Relaxed point defects in CaSb2Br2 (R-3m)

Each is one defect in a periodic cell, named by the atoms that it adds and removes. Nearby atoms may have rearranged, and its site needn't be the most stable one. Unless it was free, the lattice is the bulk crystal's, which may come from another functional.

One Ca vacancy (Br20Ca9Sb20, charge -2), relaxed in r2SCAN+rVV10:
49
Lattice="-10.3675 3.5914 0 -4.147 -4.7885 -11.4825 0 -14.3656 0" pbc="T T T"
Ca -12.514 -12.085 -11.48
Ca -8.192 -4.773 -11.475
Br -8.318 -16.727 -9.88
Br -10.359 -13.156 -9.863
Br -6.229 -13.173 -9.906
Br -12.435 -9.584 -9.905
Br -8.279 -9.585 -9.909
Br -4.151 -9.601 -9.866
Br -10.389 -5.975 -9.922
Br -4.157 -16.624 -9.778
Br -6.339 -6.044 -9.787
Br -12.364 -2.429 -9.804
Sb -4.142 -7.189 -6.627
Sb -10.352 -3.606 -6.592
Sb -6.228 -3.585 -6.607
Sb -12.427 0.02 -6.579
Sb -8.293 -14.343 -6.53
Sb -4.132 -14.332 -6.52
Sb -10.358 -10.758 -6.472
Sb -6.228 -10.775 -6.524
Sb -12.433 -7.203 -6.506
Sb -8.32 -7.201 -6.528
Sb -6.197 -8.361 -4.954
Sb -2.082 -8.36 -4.973
Sb -8.287 -4.787 -4.959
Sb -4.157 -4.803 -5.012
Sb -10.382 -1.228 -4.963
Sb -6.221 -1.218 -4.955
Sb -2.088 -15.582 -4.905
Sb -8.288 -11.976 -4.879
Sb -4.165 -11.957 -4.889
Sb -10.373 -8.375 -4.854
Br -2.155 -13.137 -1.682
Br -8.187 -9.515 -1.698
Br -10.367 1.067 -1.708
Br -4.133 -9.589 -1.571
Br -10.368 -5.964 -1.627
Br -6.244 -5.979 -1.584
Br -2.087 -5.971 -1.59
Br -8.29 -2.385 -1.591
Br -4.159 -2.403 -1.628
Br -6.203 1.168 -1.611
Ca -2.025 -10.891 -0.008
Ca -6.333 -10.788 -0.014
Ca -4.159 -7.197 -0.016
Ca -0.004 -7.181 -0.01
Ca -6.214 -3.577 0.001
Ca -2.009 -3.473 -0.003
Ca -8.35 0.117 -0.002

One Sb vacancy (Br20Ca10Sb19, charge +1), relaxed in r2SCAN+rVV10:
49
Lattice="-10.3675 3.5914 0 -4.147 -4.7885 -11.4825 0 -14.3656 0" pbc="T T T"
Ca -8.306 -11.974 -11.461
Ca -4.158 -11.959 -11.454
Ca -6.225 -8.378 -11.465
Br -8.272 -16.768 -9.873
Br -4.139 -16.753 -9.893
Br -10.391 -13.184 -9.857
Br -6.235 -13.177 -9.853
Br -12.444 -9.579 -9.872
Br -8.308 -9.574 -9.857
Br -10.369 -5.982 -9.874
Br -6.21 -5.974 -9.863
Br -12.431 -2.388 -9.877
Br -4.144 -9.548 -9.834
Sb -4.181 -14.349 -6.572
Sb -10.408 -10.836 -6.571
Sb -6.169 -10.779 -6.588
Sb -12.43 -7.182 -6.554
Sb -8.272 -7.169 -6.573
Sb -10.273 -3.553 -6.578
Sb -8.406 -14.421 -6.547
Sb -4.004 -6.936 -6.479
Sb -2.554 -3.814 -6.451
Sb -5.912 -3.628 -6.45
Sb -2.172 -15.643 -4.964
Sb -8.272 -11.982 -4.977
Sb -6.123 -8.3 -5.019
Sb -2.002 -8.325 -4.966
Sb -8.147 -4.78 -4.952
Sb -4.136 -11.963 -4.939
Sb -10.356 -8.404 -4.939
Sb -10.531 -1.226 -4.931
Sb -6.219 -1.225 -4.932
Br -2.07 -13.172 -1.62
Br -8.275 -9.579 -1.625
Br -4.141 -9.567 -1.618
Br -10.365 -5.958 -1.617
Br -6.204 -5.982 -1.62
Br -2.087 -5.986 -1.587
Br -8.314 -2.392 -1.605
Br -4.144 -2.411 -1.614
Br -10.372 1.188 -1.611
Br -6.213 1.191 -1.616
Ca -10.36 -10.773 -0.019
Ca -6.207 -10.778 -0.009
Ca -2.068 -10.771 -0.017
Ca -8.287 -7.177 -0.023
Ca -6.226 -3.589 -0.003
Ca -8.292 0.004 -0.003
Ca -4.142 -0.01 -0.008

One Sb vacancy (Br20Ca10Sb19, charge -1, atomic moments summing to 0.8 μB), loosely relaxed in r2SCAN+rVV10:
49
Lattice="-10.3675 3.5914 0 -4.147 -4.7885 -11.4825 0 -14.3656 0" pbc="T T T"
Ca -10.351 -15.572 -11.459
Ca -6.205 -15.572 -11.471
Ca -8.289 -11.978 -11.477
Ca -6.209 -8.384 -11.465
Ca -12.427 -4.789 -11.46
Ca -14.498 -1.203 -11.446
Br -8.272 -16.782 -9.881
Br -4.123 -16.749 -9.879
Br -10.366 -13.17 -9.876
Br -6.208 -13.167 -9.884
Br -12.436 -9.577 -9.902
Br -8.297 -9.581 -9.88
Br -4.137 -9.584 -9.873
Br -10.347 -6.003 -9.886
Br -6.22 -5.991 -9.868
Br -12.419 -2.401 -9.86
Sb -8.287 -14.439 -6.553
Sb -10.353 -10.818 -6.551
Sb -4.108 -14.393 -6.506
Sb -6.15 -10.783 -6.548
Sb -12.392 -7.174 -6.524
Sb -8.226 -7.189 -6.498
Sb -10.287 -3.613 -6.519
Sb -4.049 -6.963 -6.377
Sb -5.988 -3.674 -6.406
Sb -2.329 -3.776 -6.339
Sb -8.25 -12.021 -4.988
Sb -2.056 -15.641 -4.931
Sb -4.099 -11.986 -4.933
Sb -10.332 -8.423 -4.941
Sb -6.122 -8.374 -4.949
Sb -2.023 -8.36 -4.921
Sb -8.187 -4.788 -4.926
Sb -6.19 -1.25 -4.924
Sb -10.393 -1.232 -4.936
Br -2.046 -13.179 -1.584
Br -8.278 -9.599 -1.587
Br -4.133 -9.589 -1.584
Br -10.359 -5.991 -1.6
Br -6.197 -5.992 -1.616
Br -2.082 -5.978 -1.602
Br -8.285 -2.383 -1.594
Br -4.125 -2.415 -1.609
Br -10.352 1.197 -1.573
Br -6.21 1.194 -1.588
Ca -8.278 -7.188 -0.014
Ca -10.366 -3.587 -0.015
Ca -6.212 -3.597 -0.018
Ca -4.132 -0.014 -0.009

One Sb vacancy (Br20Ca10Sb19, charge -3), relaxed in r2SCAN+rVV10:
49
Lattice="-10.3675 3.5914 0 -4.147 -4.7885 -11.4825 0 -14.3656 0" pbc="T T T"
Ca -6.202 -15.568 -11.455
Ca -8.287 -11.967 -11.466
Ca -12.432 -4.77 -11.454
Ca -4.136 -4.786 -11.407
Br -12.463 -9.552 -9.964
Br -4.169 -9.599 -9.957
Br -8.302 -16.784 -9.938
Br -4.107 -16.724 -9.875
Br -10.384 -13.168 -9.903
Br -6.175 -13.139 -9.92
Br -8.28 -9.55 -9.926
Br -10.337 -5.984 -9.907
Br -6.255 -6.01 -9.921
Br -12.4 -2.382 -9.861
Sb -8.335 -14.392 -6.609
Sb -10.392 -10.789 -6.615
Sb -6.071 -3.587 -6.573
Sb -4.07 -14.371 -6.512
Sb -6.152 -10.668 -6.535
Sb -12.376 -7.166 -6.529
Sb -4.067 -7.004 -6.498
Sb -10.25 -3.543 -6.478
Sb -8.211 -7.139 -6.427
Sb -3.06 -4.171 -5.779
Sb -8.292 -11.975 -5.07
Sb -2.058 -15.722 -5.026
Sb -4.117 -11.951 -4.964
Sb -10.343 -8.448 -4.957
Sb -2.054 -8.329 -4.996
Sb -10.444 -1.153 -4.966
Sb -6.242 -1.21 -5.04
Sb -6.101 -8.319 -4.889
Sb -8.153 -4.712 -4.904
Br -4.154 -2.401 -1.652
Br -2.024 -13.162 -1.568
Br -8.306 -9.591 -1.579
Br -4.119 -9.572 -1.57
Br -10.373 -6.014 -1.631
Br -6.191 -5.985 -1.605
Br -2.12 -5.988 -1.647
Br -8.258 -2.343 -1.603
Br -10.328 1.239 -1.575
Br -6.233 1.204 -1.616
Ca -10.369 -3.575 -0.118
Ca -2.068 -3.584 -0.075
Ca -4.139 -0.007 -0.065
Ca -6.215 -10.776 -0.015
Ca -8.287 -7.175 -0.035
Ca -6.21 -3.576 -0.035

One Sb vacancy (Br20Ca10Sb19, charge -2, atomic moments summing to 0.4 μB), loosely relaxed in r2SCAN+rVV10:
49
Lattice="-10.3675 3.5914 0 -4.147 -4.7885 -11.4825 0 -14.3656 0" pbc="T T T"
Ca -12.437 -4.788 -11.461
Ca -10.356 -15.572 -11.436
Ca -6.212 -8.381 -11.449
Ca -4.14 -4.786 -11.425
Br -8.262 -16.794 -9.883
Br -4.137 -16.73 -9.888
Br -10.349 -13.151 -9.906
Br -6.217 -13.164 -9.903
Br -12.434 -9.567 -9.906
Br -8.309 -9.587 -9.894
Br -4.14 -9.591 -9.879
Br -10.351 -6.004 -9.905
Br -6.241 -5.98 -9.877
Br -12.436 -2.405 -9.853
Sb -8.271 -7.152 -6.575
Sb -8.254 -14.544 -6.503
Sb -4.118 -14.381 -6.452
Sb -10.362 -10.794 -6.491
Sb -6.214 -10.828 -6.533
Sb -12.437 -7.125 -6.469
Sb -10.367 -3.593 -6.537
Sb -12.506 0.064 -6.546
Sb -4.212 -7.018 -6.401
Sb -5.451 -3.979 -6.174
Sb -8.273 -12.1 -4.971
Sb -6.245 -8.401 -4.976
Sb -8.151 -4.762 -5.04
Sb -10.467 -1.211 -4.963
Sb -2.046 -15.601 -4.904
Sb -4.147 -11.963 -4.902
Sb -10.306 -8.339 -4.943
Sb -2.102 -8.292 -4.902
Sb -6.108 -1.382 -4.901
Br -2.042 -13.177 -1.59
Br -8.287 -9.608 -1.565
Br -4.152 -9.597 -1.588
Br -10.359 -5.982 -1.594
Br -6.206 -5.989 -1.628
Br -2.078 -5.961 -1.599
Br -8.292 -2.376 -1.601
Br -4.117 -2.424 -1.604
Br -10.363 1.207 -1.556
Br -6.223 1.203 -1.576
Ca -2.062 -10.776 -0.004
Ca -8.28 -7.182 -0.015
Ca -4.144 -7.185 -0.021
Ca -10.366 -3.585 -0.021
Ca -6.217 -3.598 -0.036
Ca -4.137 -0.014 -0.027

One Br vacancy (Br19Ca10Sb20, charge -1), relaxed in r2SCAN+rVV10:
49
Lattice="-10.3675 3.5914 0 -4.147 -4.7885 -11.4825 0 -14.3656 0" pbc="T T T"
Ca -8.304 -4.776 -11.469
Ca -8.294 -11.808 -11.152
Ca -10.227 -8.454 -11.15
Ca -6.359 -8.455 -11.163
Br -4.169 -16.764 -9.934
Br -8.301 -16.722 -9.91
Br -12.447 -2.386 -9.927
Br -10.461 -13.213 -9.833
Br -6.14 -13.216 -9.832
Br -12.512 -9.632 -9.836
Br -4.072 -9.613 -9.837
Br -10.382 -5.879 -9.815
Br -6.215 -5.888 -9.818
Sb -10.376 -10.784 -6.751
Sb -6.245 -10.762 -6.796
Sb -8.284 -7.24 -6.802
Sb -8.295 -14.42 -6.569
Sb -4.126 -14.392 -6.585
Sb -12.452 -7.162 -6.649
Sb -4.125 -7.155 -6.585
Sb -6.18 -3.566 -6.56
Sb -10.355 -3.549 -6.571
Sb -12.418 -0.026 -6.514
Sb -10.339 -8.406 -5.151
Sb -4.164 -11.962 -5.07
Sb -8.294 -11.927 -5.138
Sb -6.278 -8.429 -5.135
Sb -8.286 -4.837 -5.063
Sb -2.054 -15.567 -4.977
Sb -2.071 -8.396 -4.998
Sb -4.153 -4.8 -4.927
Sb -10.351 -1.215 -4.897
Sb -6.194 -1.186 -4.944
Br -2.103 -13.164 -1.622
Br -8.315 -9.58 -1.639
Br -10.364 -5.978 -1.641
Br -6.22 1.205 -1.621
Br -4.16 -9.387 -1.493
Br -6.166 -5.955 -1.461
Br -2.117 -5.962 -1.464
Br -8.138 -2.484 -1.474
Br -10.511 1.103 -1.483
Br -4.154 -2.432 -1.443
Ca -6.224 -10.748 -0.04
Ca -2.09 -10.746 -0.049
Ca -8.299 -7.183 -0.032
Ca -10.347 -3.589 -0.022
Ca -8.304 -0.012 -0.033
Ca -0.022 -0.016 -0.038

One interstitial Ca atom (Br20Ca11Sb20, charge +2), relaxed in r2SCAN+rVV10:
51
Lattice="-10.3675 3.5914 0 -4.147 -4.7885 -11.4825 0 -14.3656 0" pbc="T T T"
Ca -6.206 -8.379 -11.413
Ca -12.426 -4.826 -11.436
Ca -8.275 -4.785 -11.431
Br -4.027 -16.676 -10.079
Br -10.521 -13.099 -10.082
Br -12.446 -9.74 -10.07
Br -8.302 -16.71 -9.885
Br -6.241 -13.164 -9.89
Br -8.329 -9.601 -9.86
Br -6.177 -5.955 -9.85
Br -12.445 -2.371 -9.885
Br -4.136 -9.622 -9.836
Br -10.352 -6.025 -9.848
Ca -12.446 -11.971 -8.207
Sb -8.296 -7.204 -6.606
Sb -4.157 -7.17 -6.587
Sb -10.376 -3.576 -6.598
Sb -6.188 -3.58 -6.576
Sb -8.292 -14.379 -6.533
Sb -6.205 -10.789 -6.529
Sb -12.437 -7.189 -6.537
Sb -4.154 -14.334 -6.185
Sb -10.317 -10.758 -6.209
Sb -12.421 -0.018 -6.21
Sb -6.232 -8.369 -4.973
Sb -2.088 -8.359 -4.981
Sb -8.303 -4.803 -5.025
Sb -10.346 -8.253 -4.864
Sb -4.246 -4.854 -4.877
Sb -10.269 -1.289 -4.853
Sb -6.318 -1.281 -4.853
Sb -8.18 -12.057 -4.835
Sb -4.135 -11.838 -4.817
Sb -2.054 -15.56 -4.605
Br -8.304 -9.751 -1.775
Br -10.534 -5.879 -1.761
Br -6.097 -5.898 -1.753
Br -2.064 -13.145 -1.591
Br -4.226 -9.532 -1.636
Br -2.077 -5.919 -1.646
Br -8.293 -2.431 -1.584
Br -4.083 -2.37 -1.593
Br -10.348 1.111 -1.603
Br -6.203 1.109 -1.612
Ca -8.318 -7.184 -0.607
Ca -6.24 -10.857 -0.073
Ca -2.148 -10.72 -0.066
Ca -4.112 -7.134 -0.058
Ca -10.363 3.516 -0.069
Ca -0.062 -7.148 -0.045
Ca -6.156 -3.56 -0.049

One interstitial Ca atom (Br20Ca11Sb20, charge +1, atomic moments summing to 0.4 μB), relaxed in r2SCAN+rVV10:
51
Lattice="-10.3675 3.5914 0 -4.147 -4.7885 -11.4825 0 -14.3656 0" pbc="T T T"
Ca -6.212 -8.379 -11.399
Ca -12.422 -4.819 -11.384
Ca -8.28 -4.784 -11.42
Br -4.037 -16.68 -10.108
Br -10.542 -13.084 -10.089
Br -12.461 -9.756 -10.073
Br -8.297 -16.699 -9.896
Br -6.254 -13.161 -9.893
Br -8.326 -9.615 -9.851
Br -6.176 -5.949 -9.856
Br -12.455 -2.342 -9.877
Br -4.148 -9.61 -9.809
Br -10.336 -6.029 -9.819
Ca -12.501 -11.969 -8.148
Sb -8.283 -14.342 -6.66
Sb -10.34 -3.575 -6.696
Sb -8.282 -7.267 -6.62
Sb -12.442 -7.224 -6.552
Sb -4.162 -7.13 -6.581
Sb -6.156 -3.587 -6.612
Sb -6.172 -10.77 -6.542
Sb -10.358 -10.765 -6.183
Sb -12.403 0 -6.171
Sb -4.139 -14.352 -6.103
Sb -2.038 -8.332 -5.065
Sb -8.304 -4.802 -5.11
Sb -6.219 -8.374 -4.973
Sb -8.156 -12.081 -4.903
Sb -10.346 -8.244 -4.87
Sb -4.245 -4.822 -4.873
Sb -10.061 -1.372 -4.9
Sb -6.509 -1.337 -4.874
Sb -4.132 -11.811 -4.816
Sb -2.047 -15.585 -4.553
Br -8.306 -9.757 -1.783
Br -10.542 -5.853 -1.754
Br -6.109 -5.885 -1.745
Br -2.081 -13.142 -1.585
Br -4.227 -9.523 -1.629
Br -2.072 -5.914 -1.626
Br -4.102 -2.374 -1.562
Br -10.335 1.089 -1.573
Br -6.215 1.109 -1.578
Br -8.293 -2.418 -1.508
Ca -8.331 -7.181 -0.611
Ca -6.245 -10.84 -0.068
Ca -2.144 -10.712 -0.074
Ca -4.126 -7.131 -0.06
Ca -10.37 3.518 -0.084
Ca -0.065 -7.142 -0.014
Ca -6.167 -3.57 -0.011

One interstitial Sb atom (Br20Ca10Sb21, charge +1), relaxed in r2SCAN+rVV10:
51
Lattice="-10.3675 3.5914 0 -4.147 -4.7885 -11.4825 0 -14.3656 0" pbc="T T T"
Ca -12.419 -4.793 -11.481
Ca -8.308 -11.98 -11.361
Ca -14.471 -8.41 -11.422
Ca -10.365 -8.393 -11.356
Ca -8.287 -4.746 -11.325
Ca -6.178 -8.368 -11.195
Br -4.121 -16.736 -9.958
Br -8.31 -16.651 -9.863
Br -10.49 -13.186 -9.93
Br -12.443 -9.71 -9.888
Br -12.426 -2.373 -9.899
Br -6.191 -13.209 -9.841
Br -4.029 -9.633 -9.774
Br -10.392 -5.97 -9.789
Br -8.323 -9.607 -9.726
Br -6.161 -5.896 -9.744
Sb -8.49 -14.173 -6.835
Sb -12.366 -7.48 -6.739
Sb -4.143 -7.397 -6.71
Sb -10.36 -3.65 -6.673
Sb -6.384 -3.5 -6.716
Sb -4.213 -14.357 -6.607
Sb -6.247 -10.77 -6.592
Sb -10.372 -10.745 -6.596
Sb -12.611 0.037 -6.609
Sb -8.302 -7.21 -6.521
Sb -2.042 -8.69 -5.202
Sb -6.532 -1.051 -5.184
Sb -10.372 -1.217 -5.082
Sb -8.345 -12.001 -5.016
Sb -4.149 -11.978 -5.029
Sb -6.197 -8.401 -4.953
Sb -8.312 -4.764 -4.99
Sb -2.122 -15.5 -4.949
Sb -10.392 -8.44 -4.926
Sb -3.05 -5.764 -4.689
Sb -4.499 -3.399 -4.628
Br -8.313 -9.627 -1.709
Br -10.399 -5.932 -1.678
Br -2.124 -13.196 -1.581
Br -4.14 -9.509 -1.611
Br -6.127 -5.935 -1.601
Br -8.249 -2.426 -1.556
Br -6.166 1.146 -1.592
Br -10.427 1.131 -1.53
Br -2.055 -5.926 -1.363
Br -4.074 -2.384 -1.325
Ca -8.305 -7.192 -0.171
Ca -6.229 -10.774 -0.08
Ca -10.369 -10.779 -0.029
Ca -2.071 -10.76 -0.05

One interstitial Sb atom (Br20Ca10Sb21, charge +3), relaxed in r2SCAN+rVV10:
51
Lattice="-10.3675 3.5914 0 -4.147 -4.7885 -11.4825 0 -14.3656 0" pbc="T T T"
Ca -12.417 -11.959 -11.443
Ca -8.21 -11.951 -11.445
Ca -14.481 -8.328 -11.428
Br -6.182 -5.947 -10.096
Br -8.333 -16.752 -10.011
Br -10.351 -5.922 -10.003
Br -12.433 -2.284 -9.966
Br -4.162 -16.79 -9.91
Br -10.319 -13.173 -9.894
Br -12.376 -9.535 -9.881
Br -8.222 -9.484 -9.921
Br -4.149 -9.467 -9.924
Br -6.166 -13.182 -9.845
Sb -8.207 -4.813 -7.753
Sb -4.102 -14.409 -6.748
Sb -8.22 -14.287 -6.712
Sb -10.312 -10.748 -6.744
Sb -6.201 -10.738 -6.727
Sb -12.421 -7.228 -6.727
Sb -4.027 -7.191 -6.699
Sb -12.383 0.001 -6.724
Sb -10.146 -3.665 -5.888
Sb -6.267 -3.657 -5.869
Sb -8.24 -7.009 -5.824
Sb -2.018 -15.552 -5.107
Sb -4.166 -12.016 -5.124
Sb -8.271 -11.906 -5.08
Sb -2.169 -8.56 -4.966
Sb -10.554 -8.5 -4.97
Sb -5.948 -8.482 -4.953
Sb -10.28 -0.948 -4.982
Sb -6.172 -0.945 -4.967
Sb -3.866 -4.919 -4.937
Sb -8.223 -4.749 -4.02
Br -6.26 -13.095 -1.757
Br -2.049 -13.08 -1.769
Br -8.253 -9.439 -1.757
Br -4.163 -2.419 -1.784
Br -10.338 1.252 -1.758
Br -4.077 -9.511 -1.654
Br -2.004 -6.04 -1.676
Br -6.139 -6.023 -1.606
Br -10.339 -5.947 -1.591
Br -8.281 -2.309 -1.606
Ca -4.146 0.031 -0.282
Ca -10.318 -10.701 -0.197
Ca -2.048 -3.589 -0.185
Ca -6.227 -10.697 -0.149
Ca -6.175 -3.583 -0.056
Ca -8.312 0.118 -0.064
Ca -2.053 -10.756 -0.038

One interstitial Sb atom (Br20Ca10Sb21, charge -1), relaxed in r2SCAN+rVV10:
51
Lattice="-10.3675 3.5914 0 -4.147 -4.7885 -11.4825 0 -14.3656 0" pbc="T T T"
Ca -12.421 -4.924 -11.44
Ca -6.173 -8.488 -11.32
Ca -4.109 -12.154 -10.774
Br -4.033 -16.86 -10.256
Br -12.091 -10.046 -10.177
Br -10.492 -13.299 -10.131
Br -8.281 -16.885 -9.968
Br -12.434 -2.458 -9.954
Br -8.334 -9.7 -9.884
Br -10.318 -6.162 -9.908
Br -6.169 -5.996 -9.88
Br -6.483 -13.495 -9.832
Br -4.066 -9.484 -9.654
Sb -3.443 -12.87 -7.459
Sb -4.199 -15.505 -6.86
Sb -8.383 -14.291 -6.618
Sb -10.722 -10.605 -6.557
Sb -6.328 -10.612 -6.537
Sb -8.413 -7.176 -6.507
Sb -12.318 -0.125 -6.451
Sb -4.183 -7.112 -6.417
Sb -6.372 -3.641 -6.382
Sb -10.363 -3.528 -6.429
Sb -12.415 -6.82 -6.15
Sb -8.432 -11.917 -5.049
Sb -4.274 -11.818 -4.986
Sb -6.342 -1.136 -4.978
Sb -2.127 -15.706 -4.896
Sb -6.339 -8.294 -4.894
Sb -4.158 -4.733 -4.863
Sb -10.408 -8.345 -4.797
Sb -8.454 -4.905 -4.807
Sb -10.228 -1.204 -4.819
Sb -2.082 -7.952 -4.652
Br -8.257 -9.902 -1.836
Br -6.016 -6.054 -1.822
Br -2.114 -13.326 -1.724
Br -4.169 -9.673 -1.731
Br -3.997 -2.515 -1.61
Br -10.368 0.978 -1.589
Br -6.226 0.995 -1.636
Br -10.465 -5.825 -1.516
Br -8.453 -2.589 -1.379
Br -1.86 -6.138 -1.247
Ca -8.258 -7.355 -0.56
Ca -2.095 -10.903 -0.168
Ca -6.141 -3.698 -0.166
Ca -10.356 3.434 -0.164
Ca -6.2 -10.935 -0.113
Ca -4.146 -7.306 -0.032
Ca -4.133 -0.132 -0.027

One interstitial Sb atom (Br20Ca10Sb21, charge -3), loosely relaxed in r2SCAN+rVV10:
51
Lattice="-10.3675 3.5914 0 -4.147 -4.7885 -11.4825 0 -14.3656 0" pbc="T T T"
Ca -8.248 -4.803 -11.463
Ca -12.421 -4.8 -11.319
Ca -12.458 -12.001 -11.046
Br -4.48 -17.009 -10.058
Br -10.02 -13.422 -10.055
Br -12.456 -2.238 -10.052
Br -8.339 -16.731 -10.003
Br -6.168 -13.109 -10.021
Br -8.296 -9.592 -9.968
Br -12.517 -9.188 -9.963
Br -6.129 -6.026 -10.018
Br -4.244 -9.597 -9.919
Br -10.287 -6.01 -9.857
Sb -12.371 -11.975 -8.03
Sb -10.381 -3.518 -6.708
Sb -6.319 -10.902 -6.56
Sb -12.416 -7.205 -6.551
Sb -8.303 -7.195 -6.635
Sb -4.139 -7.172 -6.604
Sb -6.112 -3.622 -6.553
Sb -8.217 -14.304 -6.462
Sb -4.021 -14.318 -6.197
Sb -10.335 -10.899 -6.17
Sb -2.251 -3.443 -6.219
Sb -6.217 -8.411 -5.083
Sb -2.015 -8.36 -5.08
Sb -8.3 -4.783 -5.116
Sb -10.279 -1.267 -5
Sb -10.324 -8.204 -4.891
Sb -6.305 -1.331 -4.865
Sb -4.201 -11.638 -4.836
Sb -4.609 -5.152 -4.688
Sb -7.988 -12.144 -4.63
Sb -2.064 -15.538 -4.463
Br -4.086 -9.504 -1.768
Br -2.088 -5.93 -1.76
Br -2.202 -13.096 -1.72
Br -8.287 -9.398 -1.618
Br -4.169 -2.393 -1.62
Br -8.26 -2.271 -1.617
Br -10.271 1.038 -1.633
Br -10.247 -6.051 -1.51
Br -6.207 1.012 -1.55
Br -6.404 -6.041 -1.427
Ca -10.394 -10.793 -0.324
Ca -6.189 -10.802 -0.296
Ca -4.121 -7.158 -0.151
Ca -10.38 -3.542 -0.209
Ca -2.115 -10.719 -0.111
Ca -6.238 -3.569 -0.06
Ca -2.088 -3.614 -0.091

One interstitial Sb atom (Br20Ca10Sb21, charge +2, atomic moments summing to 0.5 μB), relaxed in r2SCAN+rVV10:
51
Lattice="-10.3675 3.5914 0 -4.147 -4.7885 -11.4825 0 -14.3656 0" pbc="T T T"
Ca -6.195 -15.544 -11.467
Ca -12.411 -11.951 -11.445
Ca -8.209 -11.945 -11.407
Ca -14.475 -8.333 -11.444
Br -6.151 -5.967 -10.131
Br -8.344 -16.718 -10.006
Br -4.142 -9.467 -9.962
Br -10.366 -5.933 -10.017
Br -12.432 -2.29 -9.985
Br -4.137 -16.814 -9.91
Br -10.33 -13.162 -9.879
Br -12.368 -9.525 -9.899
Br -8.214 -9.457 -9.936
Br -6.145 -13.163 -9.829
Sb -8.245 -4.775 -7.708
Sb -4.063 -7.121 -6.855
Sb -4.091 -14.481 -6.766
Sb -6.161 -10.754 -6.753
Sb -8.232 -14.28 -6.68
Sb -10.326 -10.698 -6.684
Sb -12.452 -7.225 -6.719
Sb -12.338 0.003 -6.699
Sb -8.181 -7.052 -5.875
Sb -10.234 -3.693 -5.871
Sb -6.306 -3.659 -5.843
Sb -4.169 -12.086 -5.166
Sb -2.021 -15.564 -5.087
Sb -8.238 -11.864 -5.086
Sb -2.446 -8.567 -4.978
Sb -5.718 -8.537 -4.978
Sb -3.873 -4.947 -4.998
Sb -6.165 -0.943 -4.961
Sb -10.562 -8.417 -4.941
Sb -10.266 -0.948 -4.936
Sb -8.271 -4.807 -4.056
Br -8.238 -9.431 -1.753
Br -4.16 -2.393 -1.783
Br -10.321 1.257 -1.775
Br -6.233 -13.086 -1.734
Br -2.06 -13.066 -1.731
Br -2.015 -6.055 -1.661
Br -4.064 -9.513 -1.581
Br -10.362 -5.963 -1.563
Br -6.124 -6.034 -1.587
Br -8.282 -2.313 -1.62
Ca -10.312 -10.703 -0.213
Ca -2.039 -3.583 -0.215
Ca -4.137 0.038 -0.223
Ca -6.226 -10.689 -0.133
Ca -6.171 -3.577 -0.081
Ca -8.297 0.115 -0.09

One interstitial Sb atom (Br20Ca10Sb21, charge -2, atomic moments summing to 0.5 μB), loosely relaxed in r2SCAN+rVV10:
51
Lattice="-10.3675 3.5914 0 -4.147 -4.7885 -11.4825 0 -14.3656 0" pbc="T T T"
Ca -14.485 -8.344 -11.434
Ca -12.403 -4.779 -11.371
Ca -10.368 -8.404 -11.343
Ca -12.466 -12.05 -10.985
Br -4.523 -16.997 -10.122
Br -8.379 -16.751 -10.094
Br -10.006 -13.379 -10.118
Br -6.184 -5.98 -10.099
Br -12.474 -2.22 -10.098
Br -6.252 -13.124 -9.97
Br -8.208 -9.667 -9.942
Br -4.189 -9.513 -9.857
Br -10.261 -5.93 -9.864
Br -12.466 -9.378 -9.721
Sb -12.413 -12.449 -7.851
Sb -8.358 -14.275 -6.701
Sb -8.298 -7.334 -6.731
Sb -10.367 -3.552 -6.715
Sb -6.15 -3.52 -6.72
Sb -6.198 -10.877 -6.603
Sb -4.167 -7.084 -6.593
Sb -12.405 -7.122 -6.452
Sb -4.004 -14.412 -6.163
Sb -10.548 -10.679 -6.161
Sb -12.436 -0.006 -5.793
Sb -8.25 -4.883 -5.267
Sb -6.231 -8.427 -5.106
Sb -8.247 -12.03 -4.962
Sb -2.033 -8.234 -5.029
Sb -6.544 -1.3 -4.982
Sb -4.156 -11.78 -4.839
Sb -10.26 -7.934 -4.751
Sb -4.614 -4.944 -4.791
Sb -9.813 -1.501 -4.846
Sb -2.066 -15.462 -4.326
Br -2.192 -13.021 -1.774
Br -4.108 -9.499 -1.848
Br -1.945 -5.963 -1.719
Br -10.264 1.015 -1.678
Br -6.279 1.066 -1.712
Br -8.304 -9.361 -1.648
Br -4.234 -2.487 -1.613
Br -8.228 -2.385 -1.466
Br -10.212 -5.972 -1.401
Br -6.426 -5.996 -1.404
Ca -10.414 -10.79 -0.389
Ca -6.215 -10.786 -0.347
Ca -4.099 -7.142 -0.249
Ca -2.141 -10.674 -0.145
Ca -2.065 -3.617 -0.094
Ca -4.141 -0.001 -0.145
